Relaxed structures: amorphous Hf83Sr17 oxide

A learned potential made each cell by melting and quenching, and DFT then relaxed it at 0 K.

A cell of the glass, with its volume free (Hf29O64Sr6), relaxed in r2SCAN+rVV10:
99
Lattice="10.885 0 0 0 10.885 0 0 0 10.885" pbc="T T T"
O 3.301 8.141 0.134
Hf 9.355 2.72 0.245
Hf 1.405 9.006 0.235
Hf 1.424 1.387 0.366
Sr 4.77 10.54 0.384
O 7.902 1.322 0.456
Hf 9.276 8.054 0.535
O 7.718 4.043 0.794
O 10.314 4.508 0.827
Hf 3.532 3.407 0.893
O 7.908 6.547 0.964
O 10.477 9.558 1.044
O 5.422 6.448 1.141
O 2.55 5.377 1.195
O 5.384 2.098 1.335
O 7.678 9.008 1.481
O 2.201 10.61 1.474
O 10.504 1.674 1.61
Hf 3.615 7.031 1.847
O 1.98 2.552 2.036
Hf 8.939 5.178 2.239
O 4.859 8.8 2.194
O 1.987 8.227 2.316
Sr 8.78 0.015 2.381
O 10.008 6.909 2.429
Hf 6.534 7.689 2.378
O 4.312 3.945 2.752
Hf 5.401 2.232 3.343
Hf 0.398 2.461 3.354
Hf 2.616 10.084 3.417
O 10.022 4.058 3.528
O 4.281 0.482 3.597
O 7.625 6.136 3.717
O 4.428 6.554 3.708
Hf 0.592 7.479 3.701
O 6.898 0.746 3.823
O 6.986 3.336 4.043
O 1.867 6.05 4.204
O 9.744 1.399 4.329
Hf 3.44 4.687 4.349
O 6.672 8.57 4.262
O 1.014 9.322 4.367
O 9.274 9.377 4.412
O 1.461 0.836 4.459
O 1.716 3.44 4.589
O 3.853 9.083 4.705
Hf 5.617 10.237 4.769
O 4.192 2.763 5.041
Hf 8.445 7.679 5.245
Hf 6.919 4.912 5.36
O 10.424 7.144 5.362
Hf 10.514 10.575 5.428
Hf 7.919 1.714 5.48
Hf 4.756 7.43 5.625
Sr 0.118 4.869 5.698
O 4.877 5.165 5.746
Hf 2.534 1.953 5.891
O 6.235 0.731 6.205
O 8.66 5.521 6.278
O 6.633 6.869 6.318
O 8.979 0.464 6.578
O 7.356 3.347 6.595
O 5.582 9.133 6.616
O 3.49 0.394 6.815
O 3.48 7.139 7.05
O 8.592 8.528 6.983
O 0.419 9.635 7.021
O 10.003 3.173 7.121
O 2.224 3.552 7.17
O 1.12 1.239 7.361
Hf 5.298 10.813 7.868
Hf 8.518 4.362 8.068
Sr 4.249 4.45 8.15
Sr 10.558 7.477 8.064
Hf 1.963 10.342 8.058
Hf 7.176 8.008 8.265
Hf 0.641 2.987 8.37
O 10.689 4.895 8.875
O 3.855 9.739 8.86
Sr 8.941 0.111 8.955
O 6.607 4.239 8.963
O 8.081 6.227 9.024
Hf 3.502 7.615 9.011
O 1.642 8.479 9.005
O 6.652 9.809 8.982
O 5.584 1.426 9.169
O 5.522 7.006 9.238
O 8.416 2.723 9.341
O 2.564 5.886 9.349
O 8.867 8.598 9.586
O 10.725 1.835 9.889
O 1.32 10.7 9.929
O 1.753 3.426 10.286
Hf 6.482 2.624 10.423
Hf 6.555 5.672 10.478
Hf 1.058 5.344 10.6
O 4.992 4.208 10.65
O 3.331 1.631 10.784
O 0.253 7.231 10.809

A cell of the glass, with its volume free (Hf29O64Sr6), relaxed in r2SCAN+rVV10:
99
Lattice="10.9213 0 0 0 10.9213 0 0 0 10.9213" pbc="T T T"
Hf 4.47 9.608 0.033
O 10.26 7.155 0.119
O 5.366 5.14 0.282
Hf 6.48 6.964 0.272
O 8.008 2.042 0.428
Hf 0.899 0.186 0.545
O 7.932 5.294 0.494
O 4.923 2.56 0.623
O 4.476 7.534 0.771
O 1.274 2.231 0.856
Hf 9.965 2.463 0.944
O 2.566 9.311 0.952
O 2.973 4.239 1.15
O 2.066 6.679 1.127
O 7.777 8.351 1.085
O 0.044 9.378 1.141
O 5.605 9.933 1.696
Hf 9.569 8.311 1.926
O 6.715 3.634 2
O 10.554 0.871 2.152
Hf 4.713 4.01 2.369
O 6.625 6.639 2.412
Sr 6.447 1.193 2.522
Hf 7.964 5.1 2.516
O 9.583 3.704 2.568
Sr 1.137 4.954 2.746
O 9.647 6.44 2.721
Hf 3.299 7.656 2.667
O 8.418 10.039 2.75
Hf 6.709 8.78 3.046
O 3.872 5.756 3.091
O 4.132 2.257 3.189
O 1.61 7.128 3.717
Hf 9.77 0.173 3.931
O 4.979 8.161 3.877
O 10.275 8.699 3.854
O 2.912 9.279 3.965
O 8.325 1.63 4.096
O 5.627 3.933 4.234
O 8.156 5.151 4.523
O 7.765 7.861 4.562
O 6.211 10.328 4.604
O 0.808 10.688 4.56
Hf 9.267 3.308 4.733
Hf 9.437 6.867 4.702
O 10.871 2.149 4.801
Hf 1.205 8.724 4.844
Sr 5.657 6.138 4.998
O 10.634 5.032 5.082
Hf 4.586 2.521 5.173
O 3.505 0.596 5.404
Hf 4.412 9.632 5.367
Hf 1.563 1.291 5.618
O 2.653 3.057 5.611
O 9.231 10.634 5.886
O 10.892 7.512 6.086
O 6.17 1.873 6.378
Hf 7.316 10.81 6.374
O 8.587 3.282 6.587
O 4.838 7.907 6.63
O 4.799 4.052 6.73
O 2.319 9.096 6.716
Hf 0.482 5.506 6.854
O 2.479 5.824 6.966
O 6.877 5.886 7.131
O 5.268 10.433 7.13
O 0.869 0.62 7.362
Hf 6.859 3.917 7.417
O 7.643 9.01 7.372
O 0.911 3.689 7.549
Hf 2.987 3.796 7.547
Sr 10.061 9.147 7.702
Hf 3.26 7.531 7.884
O 3.407 1.703 8.139
Hf 6.434 7.606 8.114
O 10.167 6.154 8.208
O 7.562 0.722 8.26
Hf 5.479 1.11 8.362
Sr 9.923 2.283 8.392
Hf 2.344 10.708 8.474
O 5.794 3.023 8.988
O 4.665 6.591 9.011
O 8.01 4.097 9.13
O 3.534 9.196 9.089
O 3.039 4.14 9.542
O 2.063 6.881 9.46
O 7.715 6.862 9.508
O 0.894 9.679 9.524
Hf 9.346 5.605 9.918
O 6.052 8.645 9.978
O 5.421 0.29 10.137
O 2.647 0.581 10.366
O 10.282 0.876 10.408
O 10.318 3.938 10.547
Sr 7.776 10.547 10.513
Hf 3.457 5.834 10.723
Hf 3.064 2.606 10.847
Hf 6.718 3.54 10.764
Hf 1.17 8.053 10.852
